Relaxed surfaces of AsTeSK7 (P63mc)

Miller indices refer to the conventional cell with roughly a = 5.5 Å, c = 28.5 Å. A slab's termination, or an adsorbate's site, needn't be the most stable one. Unless it was free, the lattice is the bulk crystal's, which may come from another functional.

A (0001) slab (2 As, 14 K, 2 S and 2 Te atoms), relaxed in r2SCAN+rVV10 with the first 13 atoms held:
20
Lattice="5.5812 0 0 -2.7906 4.8334 0 0 0 41.7657" pbc="T T F"
K 2.791 1.611 12.671
S 0 3.222 13.555
K 0 0 14.625
K 0 3.222 16.592
As 0 0 18.229
K 2.791 1.611 18.263
K 0 3.222 19.87
K 0 0 21.895
Te 0 3.222 23.273
K 2.791 1.611 24.529
K 0 3.222 26.787
S 2.791 1.611 27.67
K 0 0 28.741
K 0 0 7.943
Te 2.791 1.611 9.136
K 0 3.222 10.424
K 2.791 1.611 30.719
As 0 0 32.322
K 0 3.222 32.304
K 2.791 1.611 34.102

A (10-10) slab (6 As, 42 K, 6 S and 6 Te atoms), relaxed in r2SCAN+rVV10 with the first 40 atoms held:
60
Lattice="5.5812 0 0 0 28.2308 0 0 0 33.2826" pbc="T T F"
K 2.791 0.026 12.613
K 2.791 6.292 12.613
S 2.791 9.433 12.613
K 2.791 12.47 12.613
K 2.791 15.749 12.613
Te 2.791 19.151 12.613
K 2.791 22.665 12.613
K 0 3.658 14.225
K 0 10.504 14.225
As 0 14.108 14.225
K 0 17.774 14.225
K 0 24.619 14.225
As 0 28.223 14.225
K 2.791 1.633 15.836
Te 2.791 5.036 15.836
K 2.791 8.55 15.836
K 2.791 14.141 15.836
K 2.791 20.407 15.836
S 2.791 23.548 15.836
K 2.791 26.586 15.836
K 0 0.026 17.447
K 0 6.292 17.447
S 0 9.433 17.447
K 0 12.47 17.447
K 0 15.749 17.447
Te 0 19.151 17.447
K 0 22.665 17.447
K 2.791 3.658 19.058
K 2.791 10.504 19.058
As 2.791 14.108 19.058
K 2.791 17.774 19.058
K 2.791 24.619 19.058
As 2.791 28.223 19.058
K 0 1.633 20.669
Te 0 5.036 20.669
K 0 8.55 20.669
K 0 14.141 20.669
K 0 20.407 20.669
S 0 23.548 20.669
K 0 26.586 20.669
K 0 28.19 7.567
K 2.791 3.582 9.326
As 2.791 28.208 9.385
K 2.791 24.7 9.595
Te 0 5.03 10.89
K 0 1.633 10.976
K 0 26.616 11.024
K 0 20.457 11.056
K 0 8.529 11.162
S 0 23.583 11.164
S 2.791 9.468 22.119
K 2.791 22.644 22.121
K 2.791 6.341 22.226
K 2.791 12.501 22.258
K 2.791 15.748 22.307
Te 2.791 19.146 22.392
K 0 10.585 23.687
As 0 14.093 23.897
K 0 17.698 23.956
K 2.791 14.075 25.715

A (0001) slab (2 As, 14 K, 2 S and 2 Te atoms), relaxed in r2SCAN+rVV10 with the first 13 atoms held:
20
Lattice="5.5812 0 0 -2.7906 4.8334 0 0 0 41.5329" pbc="T T F"
As 0 0 13.338
K 0 3.222 13.372
K 2.791 1.611 14.979
K 0 0 17.004
Te 2.791 1.611 18.381
K 0 3.222 19.638
K 2.791 1.611 21.895
S 0 3.222 22.779
K 0 0 23.849
K 0 3.222 25.816
As 0 0 27.453
K 2.791 1.611 27.487
K 0 3.222 29.094
K 0 3.222 7.79
S 2.791 1.611 8.645
K 0 0 9.74
K 2.791 1.611 11.689
K 0 0 31.096
Te 0 3.222 32.522
K 2.791 1.611 33.705

A (21-30) slab (12 As, 84 K, 12 S and 12 Te atoms), relaxed in r2SCAN+rVV10 with the first 46 atoms held:
120
Lattice="14.7664 0 0 0 28.2308 0 0 0 27.7391" pbc="T T F"
K 8.438 3.658 12.043
K 8.438 10.504 12.043
As 8.438 14.108 12.043
K 8.438 17.774 12.043
K 8.438 24.619 12.043
As 8.438 28.223 12.043
K 11.602 1.633 12.652
Te 11.602 5.036 12.652
K 11.602 8.55 12.652
K 11.602 14.141 12.652
K 11.602 20.407 12.652
S 11.602 23.548 12.652
K 11.602 26.586 12.652
K 0 0.026 13.261
K 0 6.292 13.261
S 0 9.433 13.261
K 0 12.47 13.261
K 0 15.749 13.261
Te 0 19.151 13.261
K 0 22.665 13.261
K 3.164 3.658 13.87
K 3.164 10.504 13.87
As 3.164 14.108 13.87
K 3.164 17.774 13.87
K 3.164 24.619 13.87
As 3.164 28.223 13.87
K 6.328 1.633 14.478
Te 6.328 5.036 14.478
K 6.328 8.55 14.478
K 6.328 14.141 14.478
K 6.328 20.407 14.478
S 6.328 23.548 14.478
K 6.328 26.586 14.478
K 9.493 0.026 15.087
K 9.493 6.292 15.087
S 9.493 9.433 15.087
K 9.493 12.47 15.087
K 9.493 15.749 15.087
Te 9.493 19.151 15.087
K 9.493 22.665 15.087
K 12.657 3.658 15.696
K 12.657 10.504 15.696
As 12.657 14.108 15.696
K 12.657 17.774 15.696
K 12.657 24.619 15.696
As 12.657 28.223 15.696
K 1.039 28.219 7.61
K 4.21 3.622 8.131
K 6.997 26.304 8.133
As 4.159 28.06 8.582
K 4.011 24.487 8.682
Te 7.343 4.977 8.993
K 7.237 20.455 8.974
K 7.361 8.46 9.273
K 10.656 0.064 9.406
S 7.094 23.561 9.427
K 6.867 1.614 9.476
K 10.32 12.415 9.542
K 10.356 15.805 9.509
K 10.438 6.371 9.607
Te 10.452 19.196 9.608
K 10.137 22.584 9.843
S 10.391 9.428 9.966
K 13.355 10.686 10.229
As 13.477 14.108 10.225
K 13.49 17.563 10.158
As 13.739 28.169 10.244
K 13.858 3.38 10.271
K 1.829 14.168 10.391
K 13.842 24.687 10.403
Te 2.088 5.01 10.692
K 2.533 1.619 10.904
K 2.111 20.508 10.877
K 1.986 26.65 10.867
K 2.303 8.447 11.057
S 2.103 23.593 11.057
K 5.271 6.18 11.43
K 5.481 15.796 11.423
Te 5.198 19.124 11.397
K 5.395 27.236 11.442
K 5.426 12.345 11.518
S 5.301 9.351 11.619
K 5.205 22.59 11.658
K 1.123 8.475 16.081
S 1.028 23.467 16.12
K 0.903 26.46 16.221
K 0.847 1.681 16.316
Te 1.131 5.009 16.342
K 0.934 13.121 16.297
K 1.058 20.296 16.309
S 4.226 9.477 16.682
K 4.025 22.562 16.682
K 3.796 15.734 16.835
K 4.218 6.393 16.862
K 4.343 12.534 16.872
Te 4.24 19.125 17.047
K 4.5 0.052 17.348
K 7.253 10.572 17.336
As 7.356 14.054 17.495
K 7.237 17.496 17.468
K 7.74 24.802 17.51
As 7.618 28.224 17.514
K 7.605 3.448 17.581
S 10.704 23.544 17.774
K 10.958 8.469 17.896
Te 10.643 5.081 18.131
K 10.656 20.487 18.132
K 10.739 1.689 18.23
K 10.775 26.531 18.197
S 14.001 9.446 18.312
K 10.439 14.179 18.333
K 14.228 15.73 18.263
K 13.734 22.576 18.466
Te 13.752 19.092 18.746
K 13.858 6.339 18.765
K 2.317 10.371 19.057
As 2.169 13.945 19.157
K 14.098 12.188 19.606
K 2.118 17.738 19.608
K 5.29 14.103 20.129

A (20-21) slab (10 As, 70 K, 10 S and 10 Te atoms), relaxed in r2SCAN+rVV10 with the first 64 atoms held:
100
Lattice="5.5812 0 0 2.7906 56.6681 0 0 0 32.014" pbc="T T F"
K 2.791 31.361 12.103
K 5.581 50.436 12.119
K 5.581 56.007 12.596
K 5.581 19.783 12.729
K 2.791 38.181 12.687
S 5.581 22.913 12.997
As 2.791 41.772 12.994
K 2.791 5.582 13.13
K 5.581 25.939 13.256
K 2.791 45.425 13.307
S 2.791 8.712 13.398
K 5.581 29.205 13.536
K 2.791 11.738 13.657
Te 5.581 32.596 13.826
K 2.791 15.004 13.937
K 2.791 52.245 13.891
K 5.581 36.097 14.125
Te 2.791 18.394 14.227
As 2.791 55.836 14.198
K 5.581 2.82 14.511
K 2.791 21.895 14.527
K 5.581 41.668 14.602
K 2.791 27.467 15.004
K 5.581 9.641 15.095
K 5.581 47.911 15.137
As 5.581 13.232 15.402
S 5.581 51.041 15.405
K 2.791 33.71 15.538
K 5.581 16.884 15.715
K 5.581 54.067 15.664
S 2.791 36.84 15.806
K 2.791 0.665 15.943
K 2.791 39.866 16.065
Te 2.791 4.055 16.234
K 5.581 23.705 16.299
K 2.791 43.132 16.345
K 2.791 7.557 16.533
As 5.581 27.296 16.606
Te 2.791 46.522 16.635
K 5.581 30.948 16.919
K 2.791 50.023 16.935
K 2.791 13.128 17.01
K 2.791 55.595 17.412
K 2.791 19.371 17.545
K 5.581 37.769 17.503
S 2.791 22.501 17.813
As 5.581 41.36 17.81
K 5.581 5.17 17.946
K 2.791 25.527 18.072
K 5.581 45.012 18.123
S 5.581 8.299 18.214
K 2.791 28.793 18.351
K 5.581 11.325 18.473
Te 2.791 32.183 18.642
K 5.581 51.833 18.707
K 5.581 14.592 18.753
K 2.791 35.685 18.941
Te 5.581 17.982 19.043
As 5.581 55.423 19.014
K 2.791 2.408 19.327
K 5.581 21.483 19.343
K 2.791 41.256 19.418
K 2.791 9.229 19.911
K 2.791 47.499 19.953
K 2.791 56.381 7.565
K 5.581 52.722 9.278
As 5.581 56.219 9.373
K 2.791 36.975 9.461
K 2.791 3.203 9.604
K 5.581 27.98 9.966
K 2.791 48.398 10.326
S 2.791 51.473 10.744
K 5.581 34.201 10.751
K 2.791 54.51 10.866
K 5.581 1.097 11.1
S 5.581 37.238 11.097
Te 5.581 4.472 11.257
K 5.581 40.278 11.304
K 5.581 43.635 11.442
K 2.791 24.153 11.608
Te 5.581 46.955 11.747
As 2.791 27.781 11.808
K 5.581 7.925 11.896
S 2.791 50.596 20.046
As 2.791 12.906 20.222
K 5.581 33.348 20.317
K 2.791 53.602 20.446
K 2.791 16.421 20.541
S 5.581 36.471 20.457
Te 5.581 3.482 20.883
K 5.581 39.484 20.872
K 5.581 0.274 21.018
K 5.581 42.718 21.2
K 5.581 49.604 21.496
Te 5.581 46.092 21.562
K 5.581 12.633 22.028
K 2.791 37.453 22.133
As 2.791 40.926 22.632
K 2.791 44.537 23.014
K 5.581 40.758 24.454
